Relaxed structures from a DFT study of the 180° domain wall on (100) in tetragonal KNbO3

They can include metastable forms and reference structures, such as a clean host or a free molecule. Learned potentials proposed many of the starting structures, and made any amorphous part.

The unit cell (KNbO3), relaxed in r2SCAN+rVV10:
5
Lattice="3.9703 0 0 0 3.9703 0 0 0 4.0685" pbc="T T T"
O 1.985 0 1.92
O 0 1.985 1.92
Nb 1.985 1.985 2.083
O 1.985 1.985 3.939
K 0 0 4.051

The unit cell (KNbO3), relaxed in r2SCAN+rVV10:
5
Lattice="3.9306 0 0 0 3.9306 0 0 0 4.116" pbc="T T T"
O 1.965 0 1.93
O 0 1.965 1.93
Nb 1.965 1.965 2.129
O 1.965 1.965 3.975
K 0 0 4.112

The unit cell (KNbO3), relaxed in r2SCAN:
5
Lattice="3.9754 0 0 0 3.9754 0 0 0 4.1051" pbc="T T T"
O 1.988 0 1.935
O 0 1.988 1.935
Nb 1.988 1.988 2.114
O 1.988 1.988 3.96
K 0 0 4.096

The unit cell (KNbO3), relaxed in r2SCAN:
5
Lattice="3.9356 0 0 0 3.9356 0 0 0 4.1624" pbc="T T T"
K 0 0 0.007
O 1.968 0 1.95
O 0 1.968 1.95
Nb 1.968 1.968 2.166
O 1.968 1.968 4.001

The unit cell (KNbO3), relaxed in PBEsol:
5
Lattice="3.9696 0 0 0 3.9696 0 0 0 4.0658" pbc="T T T"
O 1.985 0 1.918
O 0 1.985 1.918
Nb 1.985 1.985 2.079
O 1.985 1.985 3.938
K 0 0 4.051

The unit cell (KNbO3), relaxed in PBEsol:
5
Lattice="3.9299 0 0 0 3.9299 0 0 0 4.1155" pbc="T T T"
K 0 0 0
O 1.965 0 1.929
O 0 1.965 1.929
Nb 1.965 1.965 2.127
O 1.965 1.965 3.975
